Relaxed crystal structures

Tl2LaP2S7 (C2/m), relaxed in r2SCAN+rVV10:
{"group": "C2/m", "cell": {"a": 20.613, "b": 6.639, "c": 9.277, "beta": 108.09}, "sites": [["Tl", "4i", 0.0097, 0, 0.2521], ["Tl", "4i", 0.3155, 0, 0.6764], ["La", "4i", 0.3466, 0, 0.1628], ["P", "4i", 0.1645, 0, 0.0697], ["P", "4i", 0.4536, 0, 0.5347], ["S", "4i", 0.2133, 0, 0.906], ["S", "4i", 0.2324, 0, 0.2823], ["S", "4i", 0.4896, 0, 0.7616], ["S", "8j", 0.0994, 0.2503, 0.5594], ["S", "8j", 0.1027, 0.2452, 0.0415]]}

Tl3PS4 (Pnma), relaxed in r2SCAN+rVV10:
{"group": "Pnma", "cell": {"a": 8.759, "b": 10.755, "c": 8.991}, "sites": [["Tl", "8d", 0.943, 0.0474, 0.1971], ["Tl", "4c", 0.6172, 0.25, 0.8887], ["P", "4c", 0.2222, 0.25, 0.0284], ["S", "4c", 1.0068, 0.25, 0.9396], ["S", "4c", 0.2004, 0.25, 0.2576], ["S", "8d", 0.3389, 0.0939, 0.9658]]}

TlBa2AlS4 (Pnma), relaxed in r2SCAN+rVV10:
{"group": "Pnma", "cell": {"a": 9.225, "b": 10.159, "c": 9.355}, "sites": [["Ba", "8d", 0.9559, 0.0311, 0.2222], ["Tl", "4c", 0.6621, 0.25, 0.94], ["Al", "4c", 0.2121, 0.25, 0.0181], ["S", "4c", 0.9821, 0.25, 0.9385], ["S", "4c", 0.2002, 0.25, 0.2609], ["S", "8d", 0.3172, 0.0605, 0.9621]]}

Tl2BaSiS4 (P21/c), relaxed in r2SCAN+rVV10:
{"group": "P2_1/c", "cell": {"a": 10.656, "b": 9.032, "c": 9.035, "beta": 93.17}, "sites": [["Ba", "4e", 0.0336, 0.225, 0.9383], ["Tl", "4e", 0.4385, 0.1857, 0.945], ["Tl", "4e", 0.3022, 0.8991, 0.6085], ["Si", "4e", 0.2468, 0.0223, 0.2128], ["S", "4e", 0.2221, 0.9388, 0.9936], ["S", "4e", 0.239, 0.2598, 0.1993], ["S", "4e", 0.0906, 0.9531, 0.3351], ["S", "4e", 0.4181, 0.9593, 0.3225]]}

TlYS2 (R-3m), relaxed in r2SCAN+rVV10:
{"group": "R-3m", "cell": {"a": 3.994, "c": 22.369}, "sites": [["Tl", "3a", 0, 0, 0], ["Y", "3b", 0, 0, 0.5], ["S", "6c", 0, 0, 0.2334]]}

TlYMgS3 (Cmcm), relaxed in r2SCAN+rVV10:
{"group": "Cmcm", "cell": {"a": 4.045, "b": 13.797, "c": 10.742}, "sites": [["Tl", "4c", 0, 0.7369, 0.25], ["Y", "4a", 0, 0, 0], ["Mg", "4c", 0, 0.4523, 0.25], ["S", "8f", 0, 0.3719, 0.0537], ["S", "4c", 0, 0.0549, 0.25]]}

TlYZnS3 (Cmcm), relaxed in r2SCAN+rVV10:
{"group": "Cmcm", "cell": {"a": 3.948, "b": 13.942, "c": 10.495}, "sites": [["Tl", "4c", 0, 0.7444, 0.25], ["Y", "4a", 0, 0, 0], ["Zn", "4c", 0, 0.4589, 0.25], ["S", "8f", 0, 0.373, 0.0631], ["S", "4c", 0, 0.0594, 0.25]]}

TlYZnS3 (Cmcm), relaxed in r2SCAN:
{"group": "Cmcm", "cell": {"a": 3.965, "b": 14.213, "c": 10.562}, "sites": [["Tl", "4c", 0, 0.7465, 0.25], ["Y", "4a", 0, 0, 0], ["Zn", "4c", 0, 0.4615, 0.25], ["S", "8f", 0, 0.3762, 0.0649], ["S", "4c", 0, 0.0594, 0.25]]}

TlLuZnS3 (Cmcm), relaxed in r2SCAN:
{"group": "Cmcm", "cell": {"a": 3.899, "b": 14.254, "c": 10.346}, "sites": [["Tl", "4c", 0, 0.7447, 0.25], ["Lu", "4a", 0, 0, 0], ["Zn", "4c", 0, 0.46, 0.25], ["S", "8f", 0, 0.3777, 0.0594], ["S", "4c", 0, 0.0586, 0.25]]}

TlAgThS3 (Cmcm), relaxed in r2SCAN:
{"group": "Cmcm", "cell": {"a": 4.206, "b": 13.848, "c": 10.811}, "sites": [["Tl", "4c", 0, 0.7331, 0.25], ["Th", "4a", 0, 0, 0], ["Ag", "4c", 0, 0.4456, 0.25], ["S", "8f", 0, 0.37, 0.0408], ["S", "4c", 0, 0.0607, 0.25]]}

TlYCdS3 (Cmcm), relaxed in r2SCAN:
{"group": "Cmcm", "cell": {"a": 4.09, "b": 14.185, "c": 10.78}, "sites": [["Tl", "4c", 0, 0.7296, 0.25], ["Y", "4a", 0, 0, 0], ["Cd", "4c", 0, 0.445, 0.25], ["S", "8f", 0, 0.3723, 0.0426], ["S", "4c", 0, 0.0586, 0.25]]}

TlErZnS3 (Cmcm), relaxed in r2SCAN:
{"group": "Cmcm", "cell": {"a": 3.931, "b": 14.242, "c": 10.437}, "sites": [["Tl", "4c", 0, 0.7458, 0.25], ["Er", "4a", 0, 0, 0], ["Zn", "4c", 0, 0.4609, 0.25], ["S", "8f", 0, 0.377, 0.062], ["S", "4c", 0, 0.059, 0.25]]}

TlErZnS3 (Cmcm), relaxed in r2SCAN+rVV10:
{"group": "Cmcm", "cell": {"a": 3.911, "b": 13.977, "c": 10.369}, "sites": [["Tl", "4c", 0, 0.7441, 0.25], ["Er", "4a", 0, 0, 0], ["Zn", "4c", 0, 0.4585, 0.25], ["S", "8f", 0, 0.3739, 0.0603], ["S", "4c", 0, 0.059, 0.25]]}

TlErZnS3 (R3m), relaxed in r2SCAN+rVV10:
{"group": "R3m", "cell": {"a": 3.891, "c": 31.97}, "sites": [["Tl", "3a", 0, 0, 0.5955], ["Er", "3a", 0, 0, 0.3793], ["Zn", "3a", 0, 0, 0.831], ["S", "3a", 0, 0, -0.0014], ["S", "3a", 0, 0, 0.7581], ["S", "3a", 0, 0, 0.1885]]}

TlErZnS3 (R-3m), relaxed in r2SCAN+rVV10:
{"group": "R-3m", "cell": {"a": 3.892, "c": 63.92}, "sites": [["Tl", "6c", 0, 0, 0.3922], ["Er", "3a", 0, 0, 0], ["Er", "3b", 0, 0, 0.5], ["Zn", "6c", 0, 0, 0.7742], ["S", "6c", 0, 0, 0.6901], ["S", "6c", 0, 0, 0.8104], ["S", "6c", 0, 0, 0.0951]]}
